Relaxed crystal structures

Sr2VMoO6 (P4/mmm), relaxed in r2SCAN:
{"group": "P4/mmm", "cell": {"a": 3.901, "c": 7.891}, "sites": [["Sr", "2h", 0.5, 0.5, 0.2331], ["V", "1a", 0, 0, 0], ["Mo", "1b", 0, 0, 0.5], ["O", "2f", 0, 0.5, 0], ["O", "2e", 0, 0.5, 0.5], ["O", "2g", 0, 0, 0.2489]]}

Sr3V2MoO9 (P4/mmm), relaxed in r2SCAN:
{"group": "P4/mmm", "cell": {"a": 3.874, "c": 11.784}, "sites": [["Sr", "2h", 0.5, 0.5, 0.181], ["Sr", "1d", 0.5, 0.5, 0.5], ["Mo", "1a", 0, 0, 0], ["V", "2g", 0, 0, 0.3371], ["O", "2f", 0, 0.5, 0], ["O", "2g", 0, 0, 0.1678], ["O", "4i", 0, 0.5, 0.334], ["O", "1b", 0, 0, 0.5]]}

Sr2VWO6 (P4/mmm), relaxed in r2SCAN:
{"group": "P4/mmm", "cell": {"a": 3.939, "c": 7.851}, "sites": [["Sr", "2h", 0.5, 0.5, 0.2259], ["V", "1a", 0, 0, 0], ["W", "1b", 0, 0, 0.5], ["O", "2f", 0, 0.5, 0], ["O", "2e", 0, 0.5, 0.5], ["O", "2g", 0, 0, 0.2567]]}

Sr3V2WO9 (P4/mmm), relaxed in r2SCAN:
{"group": "P4/mmm", "cell": {"a": 3.911, "c": 11.677}, "sites": [["Sr", "2h", 0.5, 0.5, 0.188], ["Sr", "1d", 0.5, 0.5, 0.5], ["W", "1a", 0, 0, 0], ["V", "2g", 0, 0, 0.3389], ["O", "2f", 0, 0.5, 0], ["O", "2g", 0, 0, 0.1647], ["O", "4i", 0, 0.5, 0.333], ["O", "1b", 0, 0, 0.5]]}

SrCaVMoO6 (P21), relaxed in r2SCAN:
{"group": "P2_1", "cell": {"a": 5.479, "b": 5.497, "c": 7.778, "beta": 90.03}, "sites": [["Ca", "2a", 0.7451, 0.035, 0.0008], ["Sr", "2a", 0.7525, 0.9855, 0.5], ["V", "2a", 0.2481, 0.0034, 0.753], ["Mo", "2a", 0.2467, 0.0034, 0.2452], ["O", "2a", 0.8094, 0.4917, -0.0007], ["O", "2a", 0.7072, 0.5074, 0.5035], ["O", "2a", 0.4723, 0.2851, 0.7831], ["O", "2a", 0.9706, 0.2265, 0.7301], ["O", "2a", 0.028, 0.7241, 0.7307], ["O", "2a", 0.5323, 0.7819, 0.7836]]}

SrCaVMoO6 (P21), relaxed in r2SCAN+U:
{"group": "P2_1", "cell": {"a": 5.495, "b": 5.511, "c": 7.836, "beta": 90.12}, "sites": [["Ca", "2a", 0.7465, 0.037, 0.0025], ["Sr", "2a", 0.7541, 0.9761, 0.4986], ["V", "2a", 0.2487, -0.0002, 0.7536], ["Mo", "2a", 0.2476, -0.0004, 0.2447], ["O", "2a", 0.8233, 0.48, 0.0026], ["O", "2a", 0.698, 0.5071, 0.4986], ["O", "2a", 0.4612, 0.2801, 0.7916], ["O", "2a", 0.9569, 0.2245, 0.7267], ["O", "2a", 0.0368, 0.7185, 0.7248], ["O", "2a", 0.5433, 0.7734, 0.787]]}

Sr2VMoO6 (P4/mmm), relaxed in r2SCAN:
{"group": "P4/mmm", "cell": {"a": 3.924, "c": 31.239}, "sites": [["Sr", "1c", 0.5, 0.5, 0], ["Sr", "2h", 0.5, 0.5, 0.13], ["Sr", "2h", 0.5, 0.5, 0.2625], ["Sr", "2h", 0.5, 0.5, 0.3806], ["Sr", "1d", 0.5, 0.5, 0.5], ["Mo", "2g", 0, 0, 0.0647], ["Mo", "2g", 0, 0, 0.1938], ["V", "2g", 0, 0, 0.3194], ["V", "2g", 0, 0, 0.4398], ["O", "1a", 0, 0, 0], ["O", "2g", 0, 0, 0.129], ["O", "2g", 0, 0, 0.2561], ["O", "2g", 0, 0, 0.3786], ["O", "1b", 0, 0, 0.5], ["O", "4i", 0, 0.5, 0.0645], ["O", "4i", 0, 0.5, 0.1922], ["O", "4i", 0, 0.5, 0.3175], ["O", "4i", 0, 0.5, 0.4393]]}

SrLaVMoO6 (P21), relaxed in r2SCAN:
{"group": "P2_1", "cell": {"a": 5.636, "b": 5.655, "c": 7.728, "beta": 90.01}, "sites": [["La", "2a", 0.7479, 0.028, 0.0002], ["Sr", "2a", 0.7594, 0.979, 0.5], ["V", "2a", 0.2498, 0.0013, 0.7452], ["Mo", "2a", 0.2499, 0.0011, 0.2547], ["O", "2a", 0.8088, 0.4915, 0.002], ["O", "2a", 0.705, 0.505, 0.4958], ["O", "2a", 0.4689, 0.2778, 0.788], ["O", "2a", 0.9713, 0.2189, 0.7287], ["O", "2a", 0.033, 0.7219, 0.7288], ["O", "2a", 0.5266, 0.7817, 0.7881]]}

SrCaVMoO6 (Pc), relaxed in r2SCAN:
{"group": "Pn", "cell": {"a": 5.484, "b": 5.507, "c": 7.759, "beta": 90.03}, "sites": [["Ca", "2a", 0.995, 0.7835, 0.25], ["Sr", "2a", 0.0018, 0.7323, 0.7488], ["V", "2a", 0.4997, 0.7489, -0.0014], ["Mo", "2a", 0.4996, 0.7492, 0.499], ["O", "2a", 0.0432, 0.2377, 0.2475], ["O", "2a", 0.9376, 0.2548, 0.7509], ["O", "2a", 0.7254, 0.0274, 0.0206], ["O", "2a", 0.2218, 0.9762, 0.9768], ["O", "2a", 0.2818, 0.4628, 0.9663], ["O", "2a", 0.7874, 0.5321, 0.0318]]}
